Relaxed structures: I4/mcm Zr2Ni(211) on Fm-3m MgO(100)

2 cells of Zr2Ni(211) on 10 of MgO(100), with [01-1] along [010]; the film is strained by +2.6% and −1.0% in the plane and −1.2% along its normal. The learned potential PET-MAD placed the film on the substrate, for up to three pairs of terminations. DFT then relaxed up to 6 Å on each side of the interface, with the rest of the substrate held and the rest of the film rigid, and the same atoms of each slab alone.

The interface (90 Mg, 20 Ni, 90 O and 40 Zr atoms), relaxed in r2SCAN+rVV10:
240
Lattice="-5.9181 5.9181 0 -8.8772 -5.9181 0 0 0 43.2" pbc="T T F"
O -7.4 -4.439 6.624
Mg -8.88 -2.959 6.64
Mg -5.921 -2.959 6.64
O -10.359 -1.48 6.624
O -7.4 -1.48 6.624
O -4.441 -1.48 6.624
Mg -11.839 0 6.64
Mg -8.88 0 6.64
Mg -5.921 0 6.64
Mg -2.962 0 6.64
Mg -0.003 0 6.64
O -10.359 1.479 6.624
O -7.4 1.479 6.624
O -4.441 1.479 6.624
O -1.482 1.479 6.624
Mg -8.88 2.959 6.64
Mg -5.921 2.959 6.64
Mg -2.962 2.959 6.64
O -7.4 4.438 6.624
O -4.441 4.438 6.624
Mg -7.4 -4.439 8.728
O -8.88 -2.96 8.747
O -5.921 -2.96 8.747
Mg -10.359 -1.48 8.728
Mg -7.4 -1.48 8.728
Mg -4.441 -1.48 8.728
O -11.839 -0.001 8.747
O -8.88 -0.001 8.747
O -5.921 0 8.747
O -2.962 0 8.747
O -0.003 0 8.747
Mg -10.359 1.479 8.728
Mg -7.4 1.479 8.728
Mg -4.441 1.479 8.728
Mg -1.482 1.479 8.728
O -8.88 2.958 8.747
O -5.921 2.958 8.747
O -2.962 2.958 8.747
Mg -7.4 4.439 8.728
Mg -4.441 4.439 8.728
O -7.399 -4.439 10.84
Mg -8.879 -2.959 10.823
Mg -5.92 -2.959 10.823
O -10.358 -1.48 10.84
O -7.4 -1.48 10.84
O -4.44 -1.48 10.84
Mg -11.838 0 10.823
Mg -8.879 0 10.823
Mg -5.92 0 10.823
Mg -2.961 0 10.823
Mg -0.002 0 10.823
O -10.359 1.479 10.84
O -7.4 1.479 10.84
O -4.44 1.479 10.84
O -1.481 1.479 10.84
Mg -8.879 2.959 10.823
Mg -5.92 2.959 10.823
Mg -2.961 2.959 10.823
O -7.4 4.438 10.84
O -4.44 4.438 10.84
Mg -7.398 -4.439 12.923
O -8.877 -2.959 12.923
O -5.918 -2.959 12.923
Mg -10.357 -1.479 12.923
Mg -7.398 -1.479 12.923
Mg -4.439 -1.48 12.923
O -11.836 0 12.923
O -8.877 0 12.923
O -5.918 0 12.923
O -2.959 0 12.923
O 0 0 12.923
Mg -10.357 1.479 12.923
Mg -7.398 1.48 12.923
Mg -4.439 1.48 12.923
Mg -1.479 1.48 12.923
O -8.877 2.959 12.923
O -5.918 2.959 12.923
O -2.959 2.959 12.923
Mg -7.398 4.439 12.923
Mg -4.439 4.439 12.923
O -7.398 -4.439 15.015
Mg -8.877 -2.959 15.015
Mg -5.918 -2.959 15.015
O -10.357 -1.479 15.015
O -7.398 -1.479 15.015
O -4.439 -1.48 15.015
Mg -11.836 0 15.015
Mg -8.877 0 15.015
Mg -5.918 0 15.015
Mg -2.959 0 15.015
Mg 0 0 15.015
O -10.357 1.479 15.015
O -7.398 1.48 15.015
O -4.439 1.48 15.015
O -1.479 1.48 15.015
Mg -8.877 2.959 15.015
Mg -5.918 2.959 15.015
Mg -2.959 2.959 15.015
O -7.398 4.439 15.015
O -4.439 4.439 15.015
Mg -7.398 -4.439 17.107
O -8.877 -2.959 17.107
O -5.918 -2.959 17.107
Mg -10.357 -1.479 17.107
Mg -7.398 -1.479 17.107
Mg -4.439 -1.48 17.107
O -11.836 0 17.107
O -8.877 0 17.107
O -5.918 0 17.107
O -2.959 0 17.107
O 0 0 17.107
Mg -10.357 1.479 17.107
Mg -7.398 1.48 17.107
Mg -4.439 1.48 17.107
Mg -1.48 1.48 17.107
O -8.877 2.959 17.107
O -5.918 2.959 17.107
O -2.959 2.959 17.107
Mg -7.398 4.439 17.107
Mg -4.439 4.439 17.107
O -7.392 -4.434 19.214
Mg -11.837 -2.956 19.199
Mg -8.88 -2.955 19.205
Mg -5.911 -2.961 19.218
O -13.312 -1.473 19.196
O -10.362 -1.472 19.205
O -7.401 -1.483 19.206
O -4.438 -1.49 19.211
Mg -11.833 0.009 19.213
Mg -8.891 0.003 19.215
Mg -5.917 -0.01 19.208
Mg -2.961 -0.011 19.205
Mg -0.002 0 19.2
O -10.361 1.482 19.219
O -7.41 1.473 19.208
O -4.437 1.474 19.197
O -1.482 1.479 19.193
Mg -8.889 2.954 19.216
Mg -5.922 2.956 19.2
O -7.405 4.431 19.199
Mg -7.391 -4.434 21.313
O -11.83 -2.947 21.285
O -8.886 -2.949 21.291
Mg -13.304 -1.489 21.281
Mg -10.382 -1.468 21.314
Mg -7.396 -1.477 21.292
Mg -4.432 -1.483 21.347
O -8.924 0.002 21.332
O -5.911 -0.027 21.28
O -2.942 -0.029 21.306
O -0.006 0.002 21.268
Mg -7.406 1.468 21.297
Mg -4.443 1.461 21.282
Mg -1.496 1.497 21.276
O -5.933 2.963 21.263
Mg -7.405 4.418 21.291
O -5.907 -2.976 21.359
O -11.835 0.016 21.359
Mg -10.371 1.483 21.371
O -8.894 2.963 21.362
O -10.352 -4.41 23.312
O -7.408 -1.494 23.292
Mg -0.023 -0.003 23.28
O -4.465 1.438 23.299
O -7.387 1.476 23.311
Mg -5.851 2.907 23.346
O -4.461 4.432 23.296
Mg -8.908 -2.923 23.363
Mg -5.979 0.012 23.437
Mg -2.922 0.091 23.424
O -7.495 -4.455 23.518
Mg -5.985 -2.903 23.512
Mg -8.825 -0.021 23.462
Mg -8.791 2.906 23.536
Mg -3.022 2.905 23.479
O -7.317 4.425 23.522
O -10.363 -1.487 23.608
O -4.364 -1.442 23.555
Mg -11.923 -0.063 23.568
O -10.422 1.5 23.609
Ni -4.297 3.809 25.71
Zr -8.005 -4.496 25.778
Zr -4.191 -1.226 25.796
Ni -8.066 0.662 25.811
Zr -6.874 4.499 25.77
Zr -10.267 -1.526 25.937
Zr -10.564 1.585 25.915
Zr -5.646 1.657 26.287
Zr -6.929 -1.699 26.497
Zr -2.291 1.222 26.618
Ni -12.348 -0.136 26.679
Ni -8.347 2.827 26.75
Ni -6.738 -3.913 27.989
Ni -2.402 -0.947 28.022
Zr -8.355 0.342 28.2
Zr -3.825 3.357 28.195
Zr -9.272 -2.84 28.546
Zr -14.636 0.068 28.563
Zr -4.893 0.2 28.624
Zr -4.368 -2.788 28.664
Zr -6.798 2.916 29.034
Zr -11.193 -0.049 29.052
Ni -6.824 -1.647 29.244
Ni -2.341 1.291 29.258
Ni -11.224 -2.331 30.49
Ni -6.822 0.644 30.496
Zr -6.848 -3.901 30.7
Zr -2.409 -0.942 30.7
Zr -8.77 -1.177 31.127
Zr -9.284 1.794 31.1
Zr -4.332 1.782 31.127
Zr -4.845 4.753 31.1
Zr -9.727 -4.359 31.526
Zr -5.289 -1.4 31.526
Ni -11.247 -0.032 31.736
Ni -6.808 2.927 31.736
Ni -11.233 2.24 32.984
Ni -6.795 5.199 32.984
Zr -11.285 -2.312 33.217
Zr -6.847 0.647 33.217
Zr -7.815 -2.554 33.601
Zr -3.377 0.405 33.601
Zr -13.177 0.398 33.672
Zr -8.739 3.357 33.672
Zr -9.716 0.184 34.073
Zr -5.277 3.143 34.073
Ni -9.784 -4.379 34.278
Ni -5.345 -1.42 34.278
Ni -9.823 -2.186 35.59
Ni -5.385 0.773 35.59
Zr -11.321 2.204 35.639
Zr -6.882 5.163 35.639
Zr -7.317 -1.006 36.058
Zr -12.247 -0.939 36.082
Zr -7.808 2.02 36.082
Zr -2.879 1.953 36.058
Zr -8.287 -4.082 36.373
Zr -3.848 -1.123 36.373
Ni -9.735 0.127 36.595
Ni -5.296 3.086 36.595

The strained slab of I4/mcm Zr2Ni(211) alone (20 Ni and 40 Zr atoms), relaxed in r2SCAN+rVV10:
60
Lattice="-5.9181 5.9181 0 -8.8772 -5.9181 0 0 0 24" pbc="T T F"
Ni -8.391 0.412 6.544
Ni -3.953 3.371 6.544
Zr -8.384 -4.312 6.789
Zr -3.945 -1.354 6.79
Zr -10.315 -1.507 7.081
Zr -10.817 1.497 7.063
Zr -5.877 1.452 7.081
Zr -6.378 4.457 7.063
Zr -6.8 -1.726 7.534
Ni -12.73 -0.25 7.524
Zr -2.361 1.234 7.534
Ni -8.291 2.709 7.524
Ni -6.836 -3.981 8.851
Ni -2.397 -1.022 8.851
Zr -8.384 0.363 9.051
Zr -3.945 3.322 9.051
Zr -8.793 -5.815 9.539
Zr -4.354 -2.856 9.539
Zr -9.366 -2.843 9.465
Zr -4.928 0.116 9.465
Zr -11.243 -0.109 9.899
Zr -6.805 2.85 9.899
Ni -6.881 -1.712 10.155
Ni -2.443 1.247 10.154
Ni -11.306 -2.38 11.394
Ni -6.867 0.579 11.394
Zr -6.907 -3.977 11.586
Zr -2.468 -1.018 11.586
Zr -8.829 -1.254 12.014
Zr -9.342 1.718 11.987
Zr -4.39 1.705 12.014
Zr -4.904 4.677 11.987
Zr -9.786 -4.435 12.412
Zr -5.348 -1.476 12.412
Ni -11.305 -0.108 12.623
Ni -6.867 2.851 12.623
Ni -11.292 2.163 13.87
Ni -6.853 5.122 13.87
Zr -11.344 -2.388 14.104
Zr -6.906 0.571 14.104
Zr -7.874 -2.63 14.488
Zr -3.436 0.329 14.488
Zr -13.236 0.322 14.559
Zr -8.797 3.281 14.559
Zr -9.774 0.107 14.959
Zr -5.336 3.067 14.959
Ni -9.843 -4.455 15.165
Ni -5.404 -1.496 15.165
Ni -9.882 -2.262 16.477
Ni -5.444 0.697 16.477
Zr -11.38 2.128 16.526
Zr -6.941 5.087 16.526
Zr -7.376 -1.082 16.944
Zr -2.937 1.877 16.944
Zr -12.306 -1.015 16.968
Zr -7.867 1.944 16.968
Zr -8.346 -4.158 17.26
Zr -3.907 -1.199 17.26
Ni -9.793 0.05 17.482
Ni -5.355 3.01 17.482

The interface (90 Mg, 20 Ni, 90 O and 40 Zr atoms), relaxed in r2SCAN+rVV10:
240
Lattice="-5.9181 5.9181 0 -8.8772 -5.9181 0 0 0 44.8" pbc="T T F"
O -7.4 -4.439 6.997
Mg -8.88 -2.959 7.013
Mg -5.921 -2.959 7.013
O -10.359 -1.48 6.997
O -7.4 -1.48 6.997
O -4.441 -1.48 6.997
Mg -11.839 0 7.013
Mg -8.88 0 7.013
Mg -5.921 0 7.013
Mg -2.962 0 7.013
Mg -0.003 0 7.013
O -10.359 1.479 6.997
O -7.4 1.479 6.997
O -4.441 1.479 6.997
O -1.482 1.479 6.997
Mg -8.88 2.959 7.013
Mg -5.921 2.959 7.013
Mg -2.962 2.959 7.013
O -7.4 4.438 6.997
O -4.441 4.438 6.997
Mg -7.4 -4.439 9.101
O -8.88 -2.96 9.12
O -5.921 -2.96 9.12
Mg -10.359 -1.48 9.101
Mg -7.4 -1.48 9.101
Mg -4.441 -1.48 9.101
O -11.839 -0.001 9.12
O -8.88 -0.001 9.12
O -5.921 0 9.12
O -2.962 0 9.12
O -0.003 0 9.12
Mg -10.359 1.479 9.101
Mg -7.4 1.479 9.101
Mg -4.441 1.479 9.101
Mg -1.482 1.479 9.101
O -8.88 2.958 9.12
O -5.921 2.958 9.12
O -2.962 2.958 9.12
Mg -7.4 4.439 9.101
Mg -4.441 4.439 9.101
O -7.399 -4.439 11.213
Mg -8.879 -2.959 11.196
Mg -5.92 -2.959 11.196
O -10.358 -1.48 11.213
O -7.4 -1.48 11.213
O -4.44 -1.48 11.213
Mg -11.838 0 11.196
Mg -8.879 0 11.196
Mg -5.92 0 11.196
Mg -2.961 0 11.196
Mg -0.002 0 11.196
O -10.359 1.479 11.213
O -7.4 1.479 11.213
O -4.44 1.479 11.213
O -1.481 1.479 11.213
Mg -8.879 2.959 11.196
Mg -5.92 2.959 11.196
Mg -2.961 2.959 11.196
O -7.4 4.438 11.213
O -4.44 4.438 11.213
Mg -7.398 -4.439 13.296
O -8.877 -2.959 13.296
O -5.918 -2.959 13.296
Mg -10.357 -1.479 13.296
Mg -7.398 -1.479 13.296
Mg -4.439 -1.48 13.296
O -11.836 0 13.296
O -8.877 0 13.296
O -5.918 0 13.296
O -2.959 0 13.296
O 0 0 13.296
Mg -10.357 1.479 13.296
Mg -7.398 1.48 13.296
Mg -4.439 1.48 13.296
Mg -1.479 1.48 13.296
O -8.877 2.959 13.296
O -5.918 2.959 13.296
O -2.959 2.959 13.296
Mg -7.398 4.439 13.296
Mg -4.439 4.439 13.296
O -7.398 -4.439 15.388
Mg -8.877 -2.959 15.388
Mg -5.918 -2.959 15.388
O -10.357 -1.479 15.388
O -7.398 -1.479 15.388
O -4.439 -1.48 15.388
Mg -11.836 0 15.388
Mg -8.877 0 15.388
Mg -5.918 0 15.388
Mg -2.959 0 15.388
Mg 0 0 15.388
O -10.357 1.479 15.388
O -7.398 1.48 15.388
O -4.439 1.48 15.388
O -1.479 1.48 15.388
Mg -8.877 2.959 15.388
Mg -5.918 2.959 15.388
Mg -2.959 2.959 15.388
O -7.398 4.439 15.388
O -4.439 4.439 15.388
Mg -7.398 -4.439 17.481
O -8.877 -2.959 17.481
O -5.918 -2.959 17.481
Mg -10.357 -1.479 17.481
Mg -7.398 -1.479 17.481
Mg -4.439 -1.48 17.481
O -11.836 0 17.481
O -8.877 0 17.481
O -5.918 0 17.481
O -2.959 0 17.481
O 0 0 17.481
Mg -10.357 1.479 17.481
Mg -7.398 1.48 17.481
Mg -4.439 1.48 17.481
Mg -1.48 1.48 17.481
O -8.877 2.959 17.481
O -5.918 2.959 17.481
O -2.959 2.959 17.481
Mg -7.398 4.439 17.481
Mg -4.439 4.439 17.481
Mg -8.871 -5.912 19.566
O -10.351 -4.434 19.565
O -7.393 -4.423 19.584
Mg -11.836 -2.957 19.566
Mg -5.922 -2.955 19.593
Mg -8.867 -2.946 19.586
O -13.313 -1.475 19.562
O -10.347 -1.47 19.587
O -7.393 -1.477 19.604
O -4.449 -1.492 19.59
Mg -11.834 0.01 19.578
Mg -8.868 -0.002 19.596
Mg -5.921 -0.014 19.591
Mg -2.963 -0.01 19.57
O -10.356 1.479 19.592
O -7.394 1.464 19.595
O -4.444 1.466 19.573
Mg -8.877 2.948 19.584
Mg -5.914 2.947 19.573
O -7.395 4.429 19.57
O -8.862 -5.903 21.64
Mg -10.339 -4.441 21.631
O -11.838 -2.949 21.617
Mg -13.324 -1.458 21.637
O -2.974 -0.023 21.633
Mg -7.381 4.424 21.643
Mg -7.416 -4.415 21.696
O -8.865 -2.939 21.72
Mg -10.349 -1.474 21.681
Mg -4.443 -1.491 21.702
O -11.839 0.028 21.671
O -8.864 -0.009 21.744
Mg -10.362 1.483 21.694
Mg -7.368 1.458 21.71
Mg -4.436 1.454 21.665
O -8.876 2.934 21.671
O -5.897 2.93 21.661
O -5.931 -2.951 21.759
Mg -7.395 -1.486 21.767
O -5.91 -0.022 21.76
O -1.504 1.46 23.622
Mg -2.973 2.952 23.628
O -13.316 -1.438 23.674
Mg -11.89 0.038 23.741
Mg -2.85 -0.014 23.691
Mg -8.848 2.935 23.727
O -7.39 4.412 23.669
O -10.457 -1.482 23.828
Mg -0.072 -0.034 23.811
O -10.37 1.475 23.767
O -4.334 1.466 23.811
Mg -5.84 3.029 23.769
Mg -8.997 -3.034 23.934
Mg -5.872 -2.97 23.947
O -4.35 -1.505 23.887
Mg -8.928 0.019 23.86
O -7.328 1.516 23.85
O -7.432 -4.453 23.98
O -7.426 -1.495 23.975
Mg -5.824 -0.008 23.982
Zr -11.002 -1.538 26.094
Zr -7.276 1.79 26.092
Zr -3.783 -1.497 26.223
Zr -3.847 1.547 26.15
Zr -7.487 -4.512 26.315
Zr -7.679 -1.42 26.272
Zr -10.021 1.255 26.617
Ni -9.657 -3.311 26.894
Ni -5.685 -0.052 26.931
Zr -5.223 4.089 26.86
Ni -9.809 -0.99 28.225
Zr -1.229 0.279 28.197
Ni -5.62 2.052 28.266
Zr -5.633 -2.699 28.392
Zr -11.85 -2.93 28.839
Zr -12.397 0.044 28.767
Zr -8.195 3.193 28.76
Zr -7.536 0.188 28.903
Zr -8.478 -3.131 29.249
Zr -4.094 -0.07 29.185
Ni -5.601 4.258 29.438
Ni -9.995 1.292 29.456
Ni -8.539 -5.34 30.656
Ni -4.106 -2.347 30.693
Zr -10.066 -0.997 30.899
Zr -5.599 1.997 30.886
Zr -6.559 -1.212 31.285
Zr -11.963 1.735 31.312
Zr -2.12 1.747 31.285
Zr -7.525 4.694 31.312
Zr -12.921 -1.447 31.711
Zr -8.482 1.512 31.711
Ni -8.522 -3.038 31.921
Ni -4.083 -0.079 31.921
Ni -8.518 -0.764 33.148
Ni -4.08 2.195 33.148
Zr -8.554 -5.332 33.419
Zr -4.115 -2.373 33.419
Zr -10.46 -2.607 33.818
Zr -11.024 0.364 33.807
Zr -6.021 0.352 33.818
Zr -6.585 3.323 33.807
Zr -6.963 -2.849 34.228
Zr -2.525 0.11 34.228
Ni -12.983 -1.459 34.499
Ni -8.545 1.5 34.499
Zr -8.555 -0.801 35.793
Ni -12.995 0.773 35.809
Zr -4.116 2.158 35.793
Ni -8.557 3.732 35.809
Zr -9.578 -3.875 36.317
Zr -5.139 -0.916 36.317
Zr -10.499 1.95 36.264
Zr -6.06 4.91 36.264
Zr -11.478 -1.254 36.615
Zr -7.04 1.705 36.615
Ni -7.013 -2.887 36.822
Ni -2.574 0.072 36.822
Ni -7.165 -0.686 37.849
Ni -2.726 2.273 37.849

The strained slab of I4/mcm Zr2Ni(211) alone (20 Ni and 40 Zr atoms), relaxed in r2SCAN+rVV10:
60
Lattice="-5.9181 5.9181 0 -8.8772 -5.9181 0 0 0 25.6" pbc="T T F"
Zr -11.42 -1.409 6.931
Zr -6.987 1.554 6.929
Zr -7.65 -4.513 7.296
Zr -3.24 -1.566 7.294
Zr -7.906 -1.494 7.256
Zr -3.479 1.473 7.256
Ni -9.894 -3.217 7.721
Ni -5.459 -0.253 7.716
Zr -9.83 1.167 7.716
Zr -5.387 4.131 7.71
Ni -9.878 -1.041 8.995
Ni -5.442 1.923 8.99
Zr -5.559 -2.672 9.224
Zr -1.123 0.291 9.215
Zr -12.453 0.076 9.586
Zr -8.016 3.037 9.584
Zr -11.841 -2.873 9.697
Zr -7.4 0.084 9.695
Zr -8.412 -3.127 10.05
Zr -3.976 -0.167 10.047
Ni -9.956 1.191 10.307
Ni -5.521 4.152 10.302
Ni -8.47 -5.4 11.551
Ni -4.028 -2.44 11.553
Zr -9.999 -1.07 11.73
Zr -5.558 1.889 11.728
Zr -6.503 -1.3 12.13
Zr -2.064 1.659 12.13
Zr -11.907 1.647 12.157
Zr -7.469 4.606 12.157
Zr -12.864 -1.534 12.555
Zr -8.426 1.425 12.555
Ni -8.466 -3.126 12.765
Ni -4.027 -0.166 12.765
Ni -8.462 -0.852 13.992
Ni -4.024 2.107 13.992
Zr -8.498 -5.42 14.263
Zr -4.059 -2.461 14.263
Zr -10.404 -2.694 14.662
Zr -10.967 0.276 14.651
Zr -5.965 0.265 14.662
Zr -6.529 3.235 14.651
Zr -6.907 -2.937 15.072
Zr -2.468 0.022 15.072
Ni -12.927 -1.546 15.344
Ni -8.489 1.413 15.344
Zr -8.499 -0.889 16.637
Zr -4.06 2.07 16.637
Ni -12.939 0.685 16.653
Ni -8.501 3.644 16.653
Zr -10.443 1.863 17.108
Zr -6.004 4.822 17.108
Zr -9.522 -3.963 17.161
Zr -5.083 -1.004 17.161
Zr -11.422 -1.342 17.459
Zr -6.984 1.617 17.459
Ni -6.957 -2.975 17.666
Ni -2.518 -0.016 17.666
Ni -7.109 -0.774 18.693
Ni -2.67 2.185 18.693

The interface (90 Mg, 20 Ni, 90 O and 40 Zr atoms), relaxed in r2SCAN+rVV10:
240
Lattice="-5.9181 5.9181 0 -8.8772 -5.9181 0 0 0 43.2" pbc="T T F"
O -7.4 -4.439 6.657
Mg -8.88 -2.959 6.673
Mg -5.921 -2.959 6.673
O -10.359 -1.48 6.657
O -7.4 -1.48 6.657
O -4.441 -1.48 6.657
Mg -11.839 0 6.673
Mg -8.88 0 6.673
Mg -5.921 0 6.673
Mg -2.962 0 6.673
Mg -0.003 0 6.673
O -10.359 1.479 6.657
O -7.4 1.479 6.657
O -4.441 1.479 6.657
O -1.482 1.479 6.657
Mg -8.88 2.959 6.673
Mg -5.921 2.959 6.673
Mg -2.962 2.959 6.673
O -7.4 4.438 6.657
O -4.441 4.438 6.657
Mg -7.4 -4.439 8.761
O -8.88 -2.96 8.78
O -5.921 -2.96 8.78
Mg -10.359 -1.48 8.761
Mg -7.4 -1.48 8.761
Mg -4.441 -1.48 8.761
O -11.839 -0.001 8.78
O -8.88 -0.001 8.78
O -5.921 0 8.78
O -2.962 0 8.78
O -0.003 0 8.78
Mg -10.359 1.479 8.761
Mg -7.4 1.479 8.761
Mg -4.441 1.479 8.761
Mg -1.482 1.479 8.761
O -8.88 2.958 8.78
O -5.921 2.958 8.78
O -2.962 2.958 8.78
Mg -7.4 4.439 8.761
Mg -4.441 4.439 8.761
O -7.399 -4.439 10.873
Mg -8.879 -2.959 10.856
Mg -5.92 -2.959 10.856
O -10.358 -1.48 10.873
O -7.4 -1.48 10.873
O -4.44 -1.48 10.873
Mg -11.838 0 10.856
Mg -8.879 0 10.856
Mg -5.92 0 10.856
Mg -2.961 0 10.856
Mg -0.002 0 10.856
O -10.359 1.479 10.873
O -7.4 1.479 10.873
O -4.44 1.479 10.873
O -1.481 1.479 10.873
Mg -8.879 2.959 10.856
Mg -5.92 2.959 10.856
Mg -2.961 2.959 10.856
O -7.4 4.438 10.873
O -4.44 4.438 10.873
Mg -7.398 -4.439 12.956
O -8.877 -2.959 12.956
O -5.918 -2.959 12.956
Mg -10.357 -1.479 12.956
Mg -7.398 -1.479 12.956
Mg -4.439 -1.48 12.956
O -11.836 0 12.956
O -8.877 0 12.956
O -5.918 0 12.956
O -2.959 0 12.956
O 0 0 12.956
Mg -10.357 1.479 12.956
Mg -7.398 1.48 12.956
Mg -4.439 1.48 12.956
Mg -1.479 1.48 12.956
O -8.877 2.959 12.956
O -5.918 2.959 12.956
O -2.959 2.959 12.956
Mg -7.398 4.439 12.956
Mg -4.439 4.439 12.956
O -7.398 -4.439 15.048
Mg -8.877 -2.959 15.048
Mg -5.918 -2.959 15.048
O -10.357 -1.479 15.048
O -7.398 -1.479 15.048
O -4.439 -1.48 15.048
Mg -11.836 0 15.048
Mg -8.877 0 15.048
Mg -5.918 0 15.048
Mg -2.959 0 15.048
Mg 0 0 15.048
O -10.357 1.479 15.048
O -7.398 1.48 15.048
O -4.439 1.48 15.048
O -1.479 1.48 15.048
Mg -8.877 2.959 15.048
Mg -5.918 2.959 15.048
Mg -2.959 2.959 15.048
O -7.398 4.439 15.048
O -4.439 4.439 15.048
Mg -7.398 -4.439 17.141
O -8.877 -2.959 17.141
O -5.918 -2.959 17.141
Mg -10.357 -1.479 17.141
Mg -7.398 -1.479 17.141
Mg -4.439 -1.48 17.141
O -11.836 0 17.141
O -8.877 0 17.141
O -5.918 0 17.141
O -2.959 0 17.141
O 0 0 17.141
Mg -10.357 1.479 17.141
Mg -7.398 1.48 17.141
Mg -4.439 1.48 17.141
Mg -1.48 1.48 17.141
O -8.877 2.959 17.141
O -5.918 2.959 17.141
O -2.959 2.959 17.141
Mg -7.398 4.439 17.141
Mg -4.439 4.439 17.141
O -7.387 -4.429 19.243
Mg -11.838 -2.952 19.223
Mg -8.877 -2.95 19.23
O -13.314 -1.473 19.226
O -10.356 -1.461 19.239
O -7.396 -1.473 19.243
Mg -11.83 0.015 19.245
Mg -5.917 -0.004 19.245
Mg -2.961 -0.017 19.235
O -4.441 1.472 19.229
O -1.481 1.478 19.214
Mg -5.928 2.953 19.24
O -7.403 4.427 19.241
Mg -5.917 5.916 19.23
Mg -5.906 -2.957 19.252
O -4.437 -1.492 19.254
Mg -8.885 0.015 19.252
O -10.354 1.49 19.259
O -7.408 1.475 19.256
Mg -8.878 2.954 19.256
Mg -7.386 -4.43 21.343
O -11.842 -2.945 21.28
O -8.879 -2.938 21.291
Mg -13.316 -1.475 21.299
Mg -7.403 -1.467 21.312
Mg -10.379 -1.45 21.345
O -14.79 -0.001 21.296
O -5.912 -0.016 21.338
O -2.949 -0.032 21.328
Mg -4.438 1.461 21.299
Mg -1.487 1.48 21.265
O -5.936 2.947 21.324
O -5.894 -2.961 21.405
Mg -4.411 -1.49 21.394
O -11.828 0.034 21.378
O -8.909 0.033 21.402
Mg -10.358 1.499 21.403
Mg -7.405 1.478 21.387
O -8.875 2.951 21.442
Mg -7.397 4.423 21.356
O -10.349 -4.409 23.251
Mg -8.937 -2.978 23.329
O -7.423 -1.472 23.291
O -4.429 1.454 23.328
O -4.453 4.434 23.306
Mg -8.891 -5.895 23.365
Mg -5.902 -0.011 23.434
Mg -5.847 2.937 23.425
Mg -3.002 2.898 23.364
O -7.462 -4.44 23.501
O -10.44 -1.499 23.51
Mg -2.863 0.092 23.477
O -7.33 1.459 23.549
O -7.308 4.446 23.545
Mg -5.977 -2.907 23.569
O -4.372 -1.424 23.607
Mg -11.941 -0.019 23.567
Mg -8.874 0.027 23.579
O -10.405 1.512 23.732
Mg -8.777 2.968 23.703
Ni -7.816 -1.652 25.222
Ni -4.414 4.145 25.434
Ni -4.311 1.716 25.594
Zr -10.488 -1.804 25.773
Zr -7.979 -4.317 25.925
Zr -4.153 -1.03 25.878
Zr -6.824 4.544 25.948
Zr -10.56 1.573 26.049
Zr -6.74 1.298 26.107
Ni -9.032 -0.259 26.69
Ni -12.384 -0.096 26.797
Zr -2.119 1.232 26.77
Ni -8.527 2.897 26.802
Zr -6.556 -1.733 27.211
Zr -4.012 3.349 27.957
Ni -6.635 -4.002 28.235
Ni -2.396 -0.862 28.179
Zr -9.286 -2.719 28.664
Zr -4.811 0.377 28.654
Zr -14.596 0.128 28.751
Zr -8.181 0.527 28.76
Zr -4.175 -2.736 28.89
Zr -11.105 -0.108 29.136
Zr -6.742 3.013 29.148
Ni -2.308 1.4 29.408
Ni -6.703 -1.642 29.63
Ni -11.124 -2.286 30.696
Ni -6.686 0.673 30.696
Zr -6.727 -3.879 30.907
Zr -2.288 -0.92 30.907
Zr -8.649 -1.156 31.334
Zr -13.601 -1.143 31.307
Zr -9.163 1.816 31.307
Zr -4.21 1.804 31.334
Zr -9.608 -4.33 31.762
Zr -5.169 -1.371 31.762
Ni -11.114 -0.012 31.941
Ni -6.675 2.947 31.941
Ni -11.109 2.246 33.175
Ni -6.67 5.205 33.175
Zr -11.187 -2.291 33.423
Zr -6.748 0.668 33.423
Zr -7.687 -2.544 33.791
Zr -3.249 0.415 33.791
Zr -13.022 0.379 33.909
Zr -8.584 3.338 33.909
Zr -9.587 0.218 34.285
Zr -5.148 3.177 34.285
Ni -9.667 -4.418 34.471
Ni -5.229 -1.458 34.471
Ni -9.695 -2.266 35.718
Ni -5.257 0.693 35.718
Zr -11.244 2.25 35.785
Zr -6.806 5.209 35.785
Zr -11.863 -0.959 36.218
Zr -7.424 2.001 36.218
Zr -7.343 -1.029 36.261
Zr -2.905 1.93 36.261
Zr -8.149 -4.098 36.566
Zr -3.71 -1.139 36.566

The strained slab of I4/mcm Zr2Ni(211) alone (20 Ni and 40 Zr atoms), relaxed in r2SCAN+rVV10:
60
Lattice="-5.9181 5.9181 0 -8.8772 -5.9181 0 0 0 25.6" pbc="T T F"
Ni -8.082 -1.679 6.949
Ni -3.64 1.278 6.949
Ni -8.271 0.506 7.946
Ni -3.833 3.464 7.942
Zr -8.231 -4.092 8.171
Zr -3.791 -1.134 8.171
Zr -10.152 -1.47 8.467
Zr -5.711 1.49 8.466
Zr -10.709 1.593 8.48
Zr -6.27 4.553 8.479
Ni -12.629 -0.186 8.949
Zr -6.674 -1.585 8.98
Zr -2.235 1.374 8.982
Ni -8.19 2.773 8.951
Ni -6.714 -3.877 10.258
Ni -2.275 -0.918 10.258
Zr -8.305 0.457 10.518
Zr -3.866 3.414 10.517
Zr -8.65 -5.722 10.967
Zr -4.212 -2.764 10.967
Zr -9.231 -2.726 10.973
Zr -4.794 0.232 10.974
Zr -11.15 -0.012 11.336
Zr -6.711 2.948 11.337
Ni -6.73 -1.617 11.633
Ni -2.292 1.342 11.633
Ni -11.156 -2.296 12.825
Ni -6.718 0.663 12.825
Zr -6.759 -3.889 13.036
Zr -2.321 -0.93 13.036
Zr -13.634 -1.153 13.437
Zr -9.195 1.806 13.437
Zr -8.681 -1.165 13.464
Zr -4.243 1.794 13.464
Zr -9.64 -4.34 13.891
Zr -5.202 -1.381 13.891
Ni -11.146 -0.021 14.071
Ni -6.707 2.938 14.071
Ni -11.141 2.236 15.305
Ni -6.702 5.195 15.305
Zr -11.219 -2.301 15.553
Zr -6.781 0.658 15.553
Zr -7.72 -2.554 15.921
Zr -3.281 0.405 15.921
Zr -13.055 0.37 16.039
Zr -8.616 3.329 16.039
Zr -9.619 0.208 16.415
Zr -5.181 3.167 16.415
Ni -9.7 -4.427 16.601
Ni -5.261 -1.468 16.601
Ni -9.728 -2.276 17.848
Ni -5.289 0.683 17.848
Zr -11.277 2.24 17.914
Zr -6.838 5.199 17.914
Zr -11.895 -0.968 18.348
Zr -7.457 1.991 18.348
Zr -7.375 -1.039 18.39
Zr -2.937 1.92 18.39
Zr -8.181 -4.108 18.696
Zr -3.742 -1.149 18.696
